Relaxed point defects in Nb3AlC2 (P63/mmc)

Each is one defect in a periodic cell, named by the atoms that it adds and removes. Nearby atoms may have rearranged, and its site needn't be the most stable one. Unless it was free, the lattice is the bulk crystal's, which may come from another functional.

Na in place of one Al atom (Al17C36NaNb54), relaxed in r2SCAN:
108
Lattice="-4.6688 -8.0865 0 -9.3375 0 0 0 0 -19.2218" pbc="T T T"
Nb -9.338 -5.391 -19.217
C -12.446 -7.186 -17.91
C -9.338 -7.186 -17.9
C -6.229 -7.186 -17.91
C -10.892 -4.494 -17.9
C -7.783 -4.494 -17.9
C -4.669 -4.499 -17.909
C -9.338 -1.802 -17.91
C -6.23 -1.794 -17.909
C -3.107 -1.794 -17.909
Nb -10.901 -6.294 -16.664
Nb -7.774 -6.294 -16.664
Nb -4.669 -6.255 -16.714
Nb -9.338 -3.586 -16.664
Nb -6.224 -3.593 -16.677
Nb -3.113 -3.593 -16.677
Nb -7.751 -0.916 -16.714
Nb -4.669 -0.9 -16.677
Nb -1.586 -0.916 -16.714
Al -9.338 -5.391 -14.416
Al -6.197 -5.383 -14.416
Al -3.141 -5.383 -14.416
Al -7.76 -2.675 -14.416
Al -4.669 -2.696 -14.416
Al -1.578 -2.675 -14.416
Al -6.232 -0.029 -14.416
Al -3.105 -0.029 -14.416
Na 0 0 -14.416
Nb -10.901 -6.294 -12.168
Nb -7.774 -6.294 -12.168
Nb -9.338 -3.586 -12.168
Nb -6.224 -3.593 -12.155
Nb -3.113 -3.593 -12.155
Nb -4.669 -0.9 -12.155
Nb -4.669 -6.255 -12.119
Nb -7.751 -0.916 -12.119
Nb -1.586 -0.916 -12.119
C -12.446 -7.186 -10.923
C -9.338 -7.186 -10.932
C -6.229 -7.186 -10.923
C -10.892 -4.494 -10.932
C -7.783 -4.494 -10.932
C -4.669 -4.499 -10.924
C -9.338 -1.802 -10.923
C -6.23 -1.794 -10.924
C -3.107 -1.794 -10.924
Nb -10.893 -8.083 -9.597
Nb -7.782 -8.083 -9.597
Nb -12.447 -5.392 -9.597
Nb -9.338 -5.391 -9.615
Nb -6.228 -5.392 -9.597
Nb -10.891 -2.698 -9.597
Nb -7.784 -2.698 -9.597
Nb -4.669 -2.696 -9.61
Nb 0 0 -9.602
C -10.891 -6.288 -8.276
C -7.784 -6.288 -8.276
C -4.669 -6.289 -8.273
C -9.338 -3.597 -8.276
C -6.223 -3.593 -8.272
C -3.114 -3.593 -8.272
C -7.781 -0.899 -8.273
C -4.669 -0.9 -8.272
C -1.557 -0.899 -8.273
Nb -12.451 -7.188 -7.038
Nb -9.338 -7.187 -7.041
Nb -6.224 -7.188 -7.038
Nb -10.893 -4.493 -7.041
Nb -7.783 -4.493 -7.041
Nb -4.669 -4.492 -7.038
Nb -9.338 -1.796 -7.038
Nb -6.225 -1.797 -7.038
Nb -3.113 -1.797 -7.038
Al -9.338 -5.391 -4.805
Al -6.227 -5.389 -4.805
Al -3.111 -5.389 -4.805
Al -7.78 -2.698 -4.805
Al -4.669 -2.696 -4.805
Al -1.557 -2.698 -4.805
Al -6.222 0.001 -4.805
Al -3.116 0.001 -4.805
Al 0 0 -4.805
Nb -12.451 -7.188 -2.573
Nb -9.338 -7.187 -2.57
Nb -6.224 -7.188 -2.573
Nb -10.893 -4.493 -2.57
Nb -7.783 -4.493 -2.57
Nb -4.669 -4.492 -2.572
Nb -9.338 -1.796 -2.573
Nb -6.225 -1.797 -2.572
Nb -3.113 -1.797 -2.572
C -10.891 -6.288 -1.335
C -7.784 -6.288 -1.335
C -4.669 -6.289 -1.338
C -9.338 -3.597 -1.335
C -6.223 -3.593 -1.339
C -3.114 -3.593 -1.339
C -7.781 -0.899 -1.338
C -4.669 -0.9 -1.339
C -1.557 -0.899 -1.338
Nb -10.893 -8.083 -0.014
Nb -7.782 -8.083 -0.014
Nb -12.447 -5.392 -0.014
Nb -6.228 -5.392 -0.014
Nb -10.891 -2.698 -0.014
Nb -7.784 -2.698 -0.014
Nb -4.669 -2.696 -0.001
Nb 0 0 -0.009
